Relaxed structures: amorphous In69W20Ga11 oxide

A learned potential made each cell by melting and quenching, and DFT then relaxed it at 0 K.

A cell of the glass, with its volume free (Ga4In24O63W7), relaxed in r2SCAN+rVV10:
98
Lattice="10.817 0 0 0 10.817 0 0 0 10.817" pbc="T T T"
O 2.032 2.672 0.291
O 6.814 9.818 0.287
O 6.255 6.562 0.45
In 5.193 8.613 0.492
In 5.865 0.84 0.555
O 3.599 7.296 0.642
O 1.011 6.121 0.728
In 8.732 9.134 0.672
In 0.172 0.515 0.948
W 1.701 4.343 0.921
O 2.189 0.263 1.121
In 9.053 3.257 1.107
In 1.645 8.048 1.349
O 7.571 1.693 1.424
Ga 7.903 6.251 1.41
O 10.753 9.217 1.357
O 3.369 4.492 1.901
O 9.261 5.133 1.92
In 4.734 6.074 2.024
O 4.565 0.603 2.182
O 10.124 1.845 2.301
O 8.378 7.784 2.347
O 8.74 10.333 2.571
O 1.007 4.119 2.659
O 5.496 8.072 2.685
O 2.887 9.157 2.697
W 2.917 0.315 2.809
O 6.633 5.521 2.868
W 8.06 1.078 3.21
O 0.526 7.262 3.281
O 2.44 1.999 3.445
O 8.071 3.135 3.378
In 10.171 9.045 3.531
O 0.956 10.698 3.561
O 5.303 3.426 3.793
In 10.34 5.15 3.806
O 6.538 0.638 3.882
O 3.629 6.252 3.863
In 3.003 4.043 3.966
In 7.085 7.429 4.085
W 6.823 4.129 4.295
In 4.252 8.661 4.294
In 0.335 1.738 4.36
Ga 1.965 6.916 4.374
O 8.492 5.574 4.671
O 3.568 10.702 4.692
O 9.014 1.09 4.809
O 8.58 8.544 4.97
O 1.376 5.317 5.068
O 10.424 3.415 5.324
O 6.195 5.579 5.491
O 2.512 8.214 5.487
O 5.785 8.318 5.569
O 10.558 9.626 5.602
O 7.259 3.278 5.932
O 3.681 3.507 5.851
In 1.729 10.055 5.863
O 1.61 1.269 6.146
In 3.795 1.483 6.316
O 10.331 7.041 6.462
In 7.713 1.235 6.618
In 8.232 5.378 6.731
W 9.382 8.577 6.708
O 5.648 0.59 6.756
In 4.723 5.057 6.829
In 1.181 5.708 7.109
Ga 10.604 3.075 7.165
O 7.985 9.999 7.241
In 5.936 9.397 7.309
O 3.247 6.239 7.533
O 7.999 7.393 7.481
O 9.674 1.541 7.608
O 1.381 3.707 7.809
O 2.944 9.713 7.763
O 9.726 4.645 7.929
O 10.337 9.31 8.117
O 6.666 5.125 8.283
O 4.766 3.658 8.403
O 3.371 1.28 8.498
O 7.206 2.107 8.647
Ga 10.129 0.205 8.779
O 0.883 6.728 8.853
O 5.381 8.199 8.976
In 2.827 3.134 9.148
In 6.992 6.937 9.298
W 6.405 3.466 9.39
W 2.724 10.484 9.359
O 1.057 0.507 9.52
In 2.886 6.922 9.451
In 10.26 5.715 9.867
O 2.133 8.893 10.136
O 2.818 4.921 10.218
O 4.314 10.467 10.361
O 9.376 0.136 10.453
O 7.703 4.196 10.497
O 8.755 7.084 10.486
O 5.361 2.731 10.683
O 10.734 3.912 10.783

A cell of the glass, with its volume free (Ga4In24O63W7), relaxed in r2SCAN+rVV10:
98
Lattice="10.9478 0 0 0 10.9478 0 0 0 10.9478" pbc="T T T"
In 9.677 5.591 0.019
In 6.068 5.953 0.048
O 7.944 6.724 0.21
In 8.435 10.412 0.329
O 4.044 8.992 0.444
In 4.697 0.03 0.544
O 8.484 3.869 0.847
O 6.001 1.82 0.894
O 10.515 10.318 0.872
O 5.016 4.476 1.166
O 10.292 7.225 1.189
Ga 0.425 8.676 1.293
In 0.977 0.885 1.481
W 7.637 2.418 1.494
O 3.226 6.909 1.583
O 3.08 0.823 1.723
O 6.034 7.43 1.78
W 4.483 8.207 2.138
O 1.12 2.903 2.202
In 8.334 7.543 2.15
O 8.139 9.566 2.189
O 8.627 1.171 2.285
O 4.945 9.964 2.613
O 1.655 8.688 2.721
O 6.788 3.133 2.947
In 4.628 4.133 3.151
O 0.44 5.633 3.188
O 0.092 0.293 3.345
Ga 9.315 10.434 3.378
O 9.6 3.491 3.513
W 0.363 3.878 3.485
O 8.704 6.072 3.463
In 3.865 0.566 3.634
In 2.172 6.813 3.607
O 4.189 7.653 3.906
O 2.82 4.86 4.032
O 5.884 5.504 3.993
O 10.047 8.685 4.042
In 7.7 4.462 4.283
O 4.101 2.519 4.498
In 0.96 9.68 4.503
O 7.159 8.047 4.695
O 5.709 0.602 4.857
O 8.452 10.792 5.014
Ga 5.689 6.963 5.113
O 2.778 10.551 5.063
O 0.807 3.444 5.212
In 9.102 7.171 5.184
O 6.405 3.26 5.615
O 1.752 7.885 5.566
In 6.667 9.792 5.746
In 2.685 4.046 6.014
O 9.458 2.123 6.131
O 8.639 5.09 6.065
W 5.321 1.917 6.152
O 10.867 10.536 6.163
O 5.083 8.465 6.352
W 9.391 0.433 6.627
O 0.206 5.976 6.616
O 5.995 5.841 6.7
In 10.311 3.997 6.846
In 3.443 9.832 6.891
O 3.771 2.568 7.004
O 2.968 5.863 6.97
O 8.778 8.197 6.985
O 5.085 0.224 7.21
W 1.439 7.131 7.281
O 7.75 10.662 7.411
In 7.205 4.308 7.645
O 6.417 2.247 7.723
O 1.193 3.444 7.855
In 4.777 6.896 7.924
O 0.434 8.462 7.93
O 3.037 8.158 8.143
O 2.112 10.87 8.134
O 9.983 0.615 8.417
O 9.046 3.603 8.432
W 8.485 7.833 8.705
In 2.525 1.777 8.816
In 6.426 0.553 8.906
O 9.314 6.278 8.923
O 6.725 7.69 8.853
O 1.438 6.299 9.153
In 0.472 10.191 9.304
Ga 1.478 4.5 9.405
O 6.309 4.416 9.541
O 9.218 9.166 9.699
O 4.443 1.257 9.772
In 9.992 2.357 9.772
O 2.921 3.525 9.896
O 4.4 6.395 9.879
O 0.856 1.267 10.302
In 2.811 7.55 10.351
In 4.865 3.236 10.453
O 0.051 4.112 10.526
O 6.474 10.265 10.519
O 8.299 1.473 10.622
O 1.358 8.899 10.662

A cell of the glass, with its volume free (Ga4In24O63W7), relaxed in r2SCAN+rVV10:
98
Lattice="10.7325 0 0 0 10.7325 0 0 0 10.7325" pbc="T T T"
In 9.157 8.641 0.131
O 8.494 6.616 0.542
In 0.891 6.788 0.627
O 9.291 3.257 0.694
O 2.903 7.242 0.684
O 5.588 7.492 0.934
In 6.053 9.518 1.08
O 3.719 9.814 1.054
In 9.158 0.983 1.343
O 1.954 3.98 1.354
O 4.52 5.172 1.386
O 0.055 8.48 1.404
In 7.269 3.373 1.521
Ga 0.103 4.029 1.56
O 8.052 9.761 1.6
In 3.733 3.106 1.901
W 3.992 6.739 2.072
O 0.041 5.767 2.392
O 10.724 0.334 2.483
O 5.458 0.139 2.601
O 2.734 1.245 2.551
In 8.786 6.538 2.593
O 5.616 3.036 2.684
W 3.595 10.355 2.756
O 8.121 1.909 2.918
O 8.036 4.65 3.035
Ga 0.312 9.346 3.008
O 4.617 8.378 3.084
O 10.63 3.148 3.192
O 2.643 6.382 3.203
O 2.18 9.226 3.288
O 5.305 6.11 3.701
In 1.003 1.565 3.853
O 7.495 7.589 3.873
O 10.173 7.91 3.914
In 7.026 0.493 3.965
Ga 9.112 3.601 4.224
O 3.675 3.318 4.407
In 5.767 4.134 4.475
In 0.901 6.211 4.473
W 5.616 7.714 4.715
O 3.814 10.712 4.665
Ga 8.725 8.504 4.931
O 8.674 10.312 4.918
O 6.121 9.435 4.956
O 0.795 10.555 5.021
O 10.069 4.997 5.284
O 6.27 1.771 5.441
O 1.523 2.711 5.547
O 7.543 4.22 5.565
O 9.495 2.291 5.651
O 4.009 7.778 5.7
In 2.439 9.379 5.655
O 2.342 5.365 5.904
O 1.074 7.8 5.999
W 3.065 3.626 6.109
O 6.382 6.866 6.176
In 10.005 0.251 6.384
In 4.849 0.585 6.449
O 4.746 4.648 6.412
In 8.479 5.741 6.727
O 8.824 7.891 6.671
In 7.708 2.532 6.827
In 0.071 3.578 6.968
O 3.888 2.374 7.229
O 3.374 10.151 7.346
In 3.869 6.36 7.365
O 6.254 10.159 7.546
O 10.534 6.072 7.629
O 0.446 1.42 7.775
In 6.965 8.179 7.79
O 0.142 9.581 7.802
O 8.526 0.764 7.912
O 1.902 3.894 7.897
W 0.527 7.706 7.853
O 8.96 3.903 7.986
O 6.299 1.916 8.297
O 2.261 7.49 8.368
O 7.559 6.268 8.664
O 5.054 7.69 8.686
W 7.134 0.327 9.088
In 5.056 3.271 9.115
O 4.161 5.15 9.157
In 3.832 9.34 9.201
W 0.676 0.517 9.363
O 7.812 9.31 9.414
O 10.635 7.754 9.62
O 2.019 10.163 9.764
In 8.884 4.916 9.889
In 2.137 3.849 9.955
O 5.481 10.449 9.978
In 5.853 6.159 10.1
O 1.023 1.973 10.288
O 9.963 10.697 10.309
O 6.748 4.223 10.369
O 0.287 5.008 10.408
O 7.502 1.222 10.63
O 3.803 2.633 10.563

A cell of the glass, with its volume free (Ga4In24O63W7), relaxed in r2SCAN+rVV10:
98
Lattice="11.0268 0 0 0 11.0268 0 0 0 11.0268" pbc="T T T"
O 5.931 8.887 0.047
In 3.946 7.958 0.117
O 3.271 3.736 0.314
O 3.74 10.185 0.504
O 1.902 7.405 0.563
Ga 5.061 3.657 0.673
O 8.509 4.003 0.715
In 7.929 8.469 0.667
O 7.574 6.465 0.791
Ga 0.052 7.331 0.79
In 1.971 5.313 0.877
O 9.971 8.685 1.2
In 5.707 10.888 1.283
W 2.102 1.898 1.439
O 5.891 2.191 1.473
In 10.258 3.353 1.644
In 9.877 10.755 1.729
O 0.064 5.69 1.802
O 1.016 0.589 1.926
O 1.298 3.448 2.025
O 5.282 4.914 2.006
O 7.73 10.036 2.025
O 9.139 1.643 2.153
O 4.415 7.544 2.2
In 7.352 5.141 2.449
O 3.377 1.856 2.647
O 2.729 5.484 2.874
O 5.516 0.166 3.319
W 4.402 6.186 3.36
O 8.902 6.032 3.508
In 5.229 2.335 3.682
O 10.277 3.669 3.747
O 10.468 10.175 3.67
O 7.117 3.466 3.843
In 0.811 5.054 3.787
O 6.198 6.251 3.986
O 2.426 10.223 4.04
In 7.365 9.903 4.062
In 8.837 2.278 4.184
O 4.507 4.266 4.599
O 8.65 8.363 4.741
W 0.819 10.565 4.726
O 8.011 0.577 4.929
O 0.048 6.667 4.939
O 3.753 6.844 4.938
O 5.777 9.061 4.963
In 4.306 10.554 4.988
W 9.28 6.757 5.109
O 0.726 1.244 5.196
O 1.696 4.12 5.413
In 6.376 4.658 5.528
O 4.586 1.499 5.57
O 8.25 5.485 6.031
O 0.621 9.568 6.196
O 9.359 2.439 6.314
In 3.278 5.055 6.324
In 0.396 2.972 6.469
In 5.164 7.868 6.461
O 3.678 9.353 6.606
In 8.309 0.732 6.97
O 5.247 5.813 6.973
O 8.302 9.601 6.974
O 6.733 3.246 7.059
O 9.586 7.404 7.115
In 5.069 2.028 7.541
O 10.58 4.593 7.534
O 2.158 6.499 7.477
In 2.05 8.562 7.493
In 8.625 3.984 7.664
O 6.476 0.464 7.839
O 3.676 3.64 7.959
W 9.542 8.952 8.128
O 0.592 1.942 8.245
O 9.966 10.887 8.228
O 5.947 8.009 8.373
O 3.84 0.551 8.63
In 0.38 6.125 8.578
O 0.282 8.473 8.667
O 7.946 5.434 9.014
In 5.957 5.917 8.985
In 6.424 9.86 9.146
O 9.037 2.353 9.282
O 3.1 9.008 9.38
Ga 3.218 4.459 9.522
W 10.587 1.28 9.596
O 8.457 8.752 9.565
O 1.141 10.935 9.802
O 1.498 4.93 9.877
W 2.919 10.783 9.926
O 5.994 3.705 10.107
O 4.226 6.028 10.108
O 10.24 6.463 10.346
O 6.711 0.383 10.574
Ga 8.692 5.553 10.667
O 9.663 0.178 10.758
In 7.456 2.271 10.837
O 2.955 1.411 10.919
O 0.313 2.268 10.981

A cell of the glass, with its volume free (Ga3In25O63W7), relaxed in r2SCAN+rVV10:
98
Lattice="10.9764 0 0 0 10.9764 0 0 0 10.9764" pbc="T T T"
Ga 1.884 0.941 0.009
O 6.027 10.817 0.002
O 0.001 0.779 0.11
O 8.246 2.444 0.058
In 1.346 4.17 0.118
O 4.53 8.681 0.397
In 8.717 4.436 0.596
O 9.831 6.461 0.628
In 5.271 6.783 0.845
O 2.263 2.49 0.969
O 0.471 8.816 1.09
O 8.553 10.025 1.062
O 6.636 4.994 1.218
In 7.412 0.979 1.299
W 4.666 10.271 1.314
O 3.885 5.326 1.403
In 5.064 3.475 1.658
O 0.852 4.965 1.899
In 10.425 10.893 1.945
O 4.078 0.893 2.029
O 1.689 0.158 2.052
O 6.168 10.319 2.453
O 9.076 4.422 2.583
O 6.132 7.416 2.636
O 9.092 1.353 2.674
O 6.491 2.268 2.692
In 7.749 8.874 2.715
O 3.834 9.212 2.783
W 2.469 1.706 2.99
In 2.569 5.33 3.005
O 8.739 7.138 3.036
In 1.787 9.047 2.987
O 3.471 3.313 3.142
In 7.288 5.573 3.146
In 10.516 6.157 3.094
O 0.857 2.312 3.439
O 1.472 7.063 3.498
O 0.029 9.835 3.644
In 9.895 2.998 3.927
In 7.339 1.086 4.225
In 4.896 7.99 4.219
O 4.409 5.886 4.334
O 8.195 10.079 4.342
O 3.066 0.986 4.511
O 10.533 4.81 4.715
O 7.181 5.034 5.063
O 2.235 4.718 5.285
O 3.185 8.648 5.283
O 8.844 1.947 5.387
O 10.049 7.398 5.411
O 6.584 7.994 5.369
In 9.991 9.441 5.354
O 5.008 3.228 5.513
O 6.018 0.364 5.653
W 3.998 4.695 5.691
In 8.267 6.44 5.994
O 0.972 1.492 6.151
In 0.417 5.87 6.242
In 4.321 1.339 6.268
In 6.898 9.66 6.483
O 0.81 9.651 6.629
W 2.42 8.993 6.876
O 8.882 10.064 6.994
O 1.822 7.147 7.137
O 3.072 2.95 7.169
O 4.199 5.584 7.194
O 3.353 10.618 7.203
In 9.083 1.116 7.251
O 9.687 5.842 7.493
W 1.287 2.334 7.622
O 0.442 3.938 7.561
O 6.97 6.772 7.694
O 8.55 2.911 8.211
O 5.149 1.435 8.336
O 10.791 1.434 8.452
Ga 9.635 4.37 8.535
O 6.264 9.53 8.454
O 3.233 8.599 8.567
O 5.988 4.273 8.822
In 2.972 6.503 8.859
In 4.505 10.411 9.085
In 4.024 3.115 9.215
W 6.626 6.013 9.22
O 8.318 0.555 9.331
O 2.2 1.759 9.253
In 6.845 2.297 9.342
O 2.596 4.58 9.536
O 8.251 5.204 9.695
O 9.706 8.636 9.691
O 4.852 6.373 9.771
Ga 9.766 1.722 10.048
O 1.13 6.89 9.985
In 7.727 9.543 9.982
O 10.422 3.707 10.22
O 7.04 7.424 10.46
O 5.262 2.582 10.809
W 10.762 7.733 10.796
O 3.345 10.778 10.794

A cell of the glass, with its volume free (Ga4In24O63W7), relaxed in r2SCAN+rVV10:
98
Lattice="10.8991 0 0 0 10.8991 0 0 0 10.8991" pbc="T T T"
O 5.375 6.216 0.039
O 8.735 1.582 0.241
O 2.906 9.879 0.219
O 0.71 1.991 0.367
O 10.005 3.957 0.542
O 5.491 1.018 0.717
In 2.86 2.908 0.67
In 3.509 6.14 0.898
In 0.459 5.598 1.094
O 4.544 4.087 1.189
O 7.137 3.764 1.283
In 1.183 8.973 1.351
O 7.359 7.345 1.648
In 4.077 10.68 1.737
In 7.083 1.687 1.873
O 1.829 7.095 1.878
O 1.642 4.163 2.147
Ga 8.685 4.43 2.136
O 2.803 1.395 2.185
O 8.283 0.097 2.352
O 9.796 5.878 2.389
In 0.436 2.49 2.522
O 10.066 8.72 2.607
O 4.757 8.897 2.77
O 0.05 0.419 3.026
In 5.643 4.583 3.038
O 3.932 5.987 3.024
O 2.253 9.658 3.009
O 9.42 2.998 3.074
O 5.675 0.258 3.233
W 9.523 10.269 3.358
In 8.527 7.096 3.5
O 7.517 5.243 3.555
In 3.053 7.798 3.772
O 7.427 8.944 3.82
O 6.975 2.525 3.914
In 2.646 4.437 3.995
In 2.061 0.529 4.136
W 5.798 9.549 4.247
O 4.437 3.494 4.302
O 1.585 2.544 4.353
In 5.279 1.714 4.812
O 3.862 0.168 5.144
In 8.647 3.156 5.07
O 9.297 10.455 5.116
O 9.578 7.723 5.178
O 1.562 7.761 5.189
O 4.774 8.28 5.186
O 1.278 4.995 5.409
O 4.312 5.831 5.637
O 6.254 10.52 5.748
O 10.309 2.285 5.957
O 7.076 7.407 6.05
O 1.305 0.161 6.138
In 10.81 6.318 6.078
O 9.126 4.833 6.184
In 1.103 3.23 6.468
W 5.45 6.796 6.582
Ga 8.675 8.389 6.683
In 1.387 9.031 6.737
O 8.098 1.405 6.774
O 5.574 1.914 6.887
In 10.16 0.539 6.961
O 2.966 2.61 7.071
In 3.346 0.589 7.162
O 6.207 5.244 7.402
O 10.291 9.403 7.499
W 6.832 0.407 7.577
In 4.654 3.728 7.618
O 7.686 9.697 7.652
O 9.335 6.988 7.798
O 1.178 7.175 7.835
O 4.808 7.801 7.891
In 8.306 5.188 8.086
O 3.361 5.286 8.171
O 0.784 4.493 8.253
O 2.384 9.974 8.357
O 4.935 10.84 8.449
O 10.779 1.34 8.943
O 8.959 3.399 9.002
W 1.839 5.812 8.974
O 7.015 1.027 9.23
In 10.296 8.195 9.328
O 5.451 3.253 9.504
In 3.934 8.943 9.468
Ga 5.148 1.386 9.849
O 3.234 1.629 9.922
In 1.523 0.316 10.016
O 7.475 5.7 10.001
O 2.86 7.214 10
O 8.37 8.229 10.122
W 9.899 2.512 10.245
O 0.247 6.497 10.16
O 2.182 4.807 10.628
O 5.722 8.757 10.599
O 0.183 9.664 10.614
Ga 6.041 4.455 10.771
W 6.942 7.437 10.842
